Relaxed point defects in In6WO12 (R-3)

Each is one defect in a periodic cell, named by the atoms that it adds and removes. Nearby atoms may have rearranged, and its site needn't be the most stable one. Unless it was free, the lattice is the bulk crystal's, which may come from another functional.

F in place of one O atom (FIn24O47W4, charge +1), loosely relaxed in r2SCAN:
76
Lattice="-4.7587 -8.2424 0 4.7587 -8.2424 0 0 -5.4949 11.9346" pbc="T T T"
W 4.733 -8.251 0.019
In -2.224 -10.686 0.178
In 1.353 -9.214 0.197
In 0.903 -13.089 0.282
O -1.11 -12.611 0.513
O 1.987 -11.16 0.532
O -0.836 -9.201 0.538
O 0.921 -15.186 1.08
O -4.13 -9.726 1.057
O 3.146 -8.082 1.069
O -0.914 -6.821 1.924
O 1.594 -5.608 1.905
O -0.688 -4.034 1.925
O -2.005 -10.82 2.412
O 1.137 -9.357 2.435
O 0.861 -12.794 2.462
In -1.353 -12.752 2.756
In 2.221 -11.261 2.785
In -0.867 -8.941 2.778
W 0.002 -5.493 2.983
In 1.348 -14.716 3.197
In -3.895 -10.304 3.188
In 2.538 -7.971 3.192
O -0.868 -14.669 3.497
O 3.622 -9.877 3.542
O -2.767 -8.412 3.539
O 0.697 -6.949 4.042
O -1.602 -5.37 4.045
O 0.916 -4.186 4.06
O -0.948 -12.274 4.883
O 1.616 -11.161 4.919
O -0.653 -9.526 4.903
O 1.105 -14.846 5.431
O -3.903 -10.049 5.427
O 2.785 -8.061 5.439
In -0.89 -14.372 5.68
In 3.421 -10.013 5.769
In -2.549 -8.522 5.763
W 0.011 -10.98 5.953
In 2.53 -13.454 6.149
In -3.399 -11.953 6.175
In 0.864 -7.541 6.156
O 3.902 -11.928 6.532
O -1.145 -7.142 6.504
O -2.731 -13.892 6.57
O 0.632 -12.475 7.024
O -1.6 -10.817 7.028
O 0.949 -9.684 7.024
F -0.665 -14.997 7.838
O -0.897 -17.764 7.898
O 1.565 -16.598 7.891
O 2.759 -13.59 8.387
O -3.618 -12.071 8.43
O 0.827 -7.303 8.385
In 3.883 -11.743 8.742
In -1.356 -7.282 8.738
In -2.613 -14.023 8.811
W 0.071 -16.625 9.06
In -2.116 -10.788 9.146
In 1.341 -9.208 9.134
In 0.885 -13.025 9.154
O -1.131 -12.705 9.495
O 2.008 -11.142 9.488
O -0.866 -9.188 9.502
O -1.618 -16.251 9.913
O 0.866 -15.157 9.964
O 0.688 -17.964 10.085
O -3.151 -13.913 10.913
O 4.099 -12.279 10.87
O -0.966 -6.796 10.866
O 0.877 -12.795 11.374
O -1.98 -10.847 11.375
O 1.153 -9.329 11.358
In -1.333 -12.786 11.749
In 2.228 -11.257 11.734
In -0.855 -8.927 11.742

F in place of one O atom (FIn24O47W4, charge -1), loosely relaxed in r2SCAN:
76
Lattice="-4.7587 -8.2424 0 4.7587 -8.2424 0 0 -5.4949 11.9346" pbc="T T T"
W 4.745 -8.262 0.001
In 0.856 -13.062 0.195
In -2.239 -10.71 0.191
In 1.326 -9.251 0.217
O -1.152 -12.626 0.547
O 2.008 -11.19 0.564
O -0.873 -9.185 0.557
O 3.126 -8.1 1.033
O 0.931 -15.184 1.052
O -4.111 -9.714 1.054
O -0.541 -4.037 1.888
O -0.985 -6.784 1.959
O 1.773 -5.819 2.071
O 0.821 -12.836 2.43
O -2.027 -10.816 2.422
O 1.101 -9.456 2.437
In -1.325 -12.723 2.776
In 2.252 -11.337 2.829
In -0.866 -8.936 2.787
W 0.056 -5.472 3.016
In 1.584 -14.68 3.096
In -3.911 -10.282 3.183
In 2.444 -7.982 3.153
F -0.708 -14.778 3.433
O 3.612 -9.858 3.533
O -2.771 -8.412 3.521
O -1.613 -5.159 4.014
O 0.547 -7.057 4.071
O 0.975 -4.215 4.084
O -0.879 -12.402 4.858
O -0.767 -9.644 4.885
O 1.635 -11.152 4.977
O 1.161 -14.821 5.326
O -3.902 -10.045 5.419
O 2.841 -7.967 5.377
In 3.41 -9.972 5.773
In -2.563 -8.492 5.751
In -0.784 -14.352 5.912
W -0.013 -10.994 5.959
In 2.538 -13.42 6.143
In -3.429 -11.937 6.214
In 0.908 -7.502 6.177
O 3.907 -11.911 6.545
O -1.127 -7.127 6.501
O -2.763 -13.87 6.561
O 0.625 -12.546 7.01
O 0.916 -9.653 6.989
O -1.59 -10.913 7.063
O -0.97 -17.79 7.91
O 1.581 -16.629 7.869
O -0.664 -14.982 7.965
O 2.758 -13.589 8.396
O -3.642 -12.097 8.448
O 0.859 -7.312 8.406
In -1.35 -7.286 8.731
In -2.554 -14.019 8.791
In 3.867 -11.694 8.765
W 0.005 -16.502 8.979
In 0.849 -13.08 9.148
In 1.351 -9.23 9.138
In -2.203 -10.738 9.166
O -1.138 -12.635 9.523
O 1.958 -11.177 9.493
O -0.859 -9.195 9.483
O 0.687 -17.953 10.021
O -1.616 -16.346 10.017
O 0.947 -15.191 10.039
O -0.904 -6.823 10.846
O -3.15 -13.892 10.877
O 4.077 -12.256 10.88
O 0.844 -12.807 11.406
O -1.985 -10.835 11.387
O 1.131 -9.385 11.384
In -0.865 -8.944 11.728
In -1.356 -12.771 11.758
In 2.216 -11.301 11.766

F in place of one O atom (FIn24O47W4, atomic moments summing to 0.9 μB), loosely relaxed in r2SCAN:
76
Lattice="-4.7587 -8.2424 0 4.7587 -8.2424 0 0 -5.4949 11.9346" pbc="T T T"
W 4.741 -8.248 0
In 0.856 -13.048 0.191
In -2.235 -10.69 0.188
In 1.334 -9.241 0.206
O -1.137 -12.602 0.534
O 1.989 -11.176 0.538
O -0.859 -9.178 0.536
O 0.917 -15.17 1.049
O -4.1 -9.703 1.047
O 3.153 -8.139 1.073
O -0.616 -3.974 1.927
O -1.017 -6.796 1.972
O 1.817 -5.821 2.053
O 0.818 -12.82 2.426
O -2.016 -10.8 2.411
O 1.108 -9.446 2.424
In -1.333 -12.725 2.763
In 2.259 -11.331 2.805
In -0.865 -8.92 2.772
W 0.062 -5.471 3.019
In 1.585 -14.673 3.094
In -3.917 -10.279 3.17
In 2.444 -7.969 3.155
F -0.719 -14.785 3.439
O 3.603 -9.844 3.54
O -2.773 -8.412 3.53
O 0.613 -7.106 4.043
O -1.648 -5.176 4.024
O 1.009 -4.176 4.049
O -0.879 -12.403 4.854
O 1.609 -11.119 4.932
O -0.758 -9.641 4.875
O 1.132 -14.83 5.339
O -3.912 -10.04 5.419
O 2.845 -7.978 5.383
In -2.581 -8.49 5.745
In 3.406 -9.969 5.761
In -0.791 -14.354 5.907
W -0.015 -10.985 5.943
In 2.536 -13.433 6.128
In -3.442 -11.945 6.183
In 0.9 -7.501 6.154
O -2.757 -13.87 6.54
O 3.893 -11.9 6.529
O -1.14 -7.147 6.492
O 0.622 -12.525 6.996
O -1.591 -10.896 7.034
O 0.915 -9.675 6.987
O -0.969 -17.768 7.886
O 1.575 -16.623 7.868
O -0.674 -14.988 7.948
O 2.758 -13.582 8.381
O -3.638 -12.088 8.42
O 0.862 -7.311 8.381
In -1.351 -7.28 8.727
In -2.558 -14.01 8.784
In 3.87 -11.684 8.752
W 0 -16.497 8.972
In 0.859 -13.059 9.147
In 1.347 -9.221 9.143
In -2.203 -10.729 9.161
O -1.135 -12.628 9.522
O 1.97 -11.162 9.495
O -0.858 -9.186 9.491
O 0.668 -17.952 10.003
O -1.609 -16.34 10.014
O 0.934 -15.188 10.024
O -0.918 -6.805 10.847
O -3.155 -13.895 10.883
O 4.07 -12.27 10.88
O 0.861 -12.802 11.406
O -1.997 -10.826 11.383
O 1.141 -9.367 11.389
In -1.343 -12.754 11.764
In 2.214 -11.277 11.783
In -0.858 -8.937 11.755
